Relaxed structures from a DFT study of gaseous InEtCl; name: chloro(ethyl)indium

They can include metastable forms and fragments. An ion may have rearranged or come apart. Learned potentials proposed many of the starting structures.

The neutral form of InEtCl (2 C, 1 Cl, 5 H and 1 In atoms, doublet), relaxed in ωB97X-D3(BJ):
9
pbc="F F F"
In -0.069 -1.056 1.894
C 0.146 0.31 -0.878
C -0.672 0.477 0.396
H -0.137 1.069 -1.617
H 1.216 0.41 -0.689
H -0.008 -0.671 -1.334
H -1.744 0.341 0.242
H -0.512 1.44 0.886
Cl 1.78 -2.32 1.1

The cation of InEtCl (2 C, 1 Cl, 5 H and 1 In atoms, charge +1, singlet), relaxed in ωB97X-D3(BJ):
9
pbc="F F F"
In 0.512 -1.207 1.346
C -0.015 0.541 -1.088
C -0.493 0.364 0.353
H -0.577 1.368 -1.528
H 1.044 0.796 -1.147
H -0.201 -0.343 -1.699
H -1.55 0.101 0.425
H -0.309 1.241 0.976
Cl 1.589 -2.86 2.361

The anion of InEtCl (2 C, 1 Cl, 5 H and 1 In atoms, charge -1, singlet), relaxed in ωB97X-D3(BJ):
9
pbc="F F F"
In -0.518 -2.205 -0.258
C 0.506 0.693 0.501
C 0.269 -0.135 -0.764
H 1.238 0.211 1.164
H 0.881 1.711 0.31
H -0.423 0.787 1.072
H 1.196 -0.224 -1.349
H -0.474 0.36 -1.403
Cl -2.675 -1.198 0.726
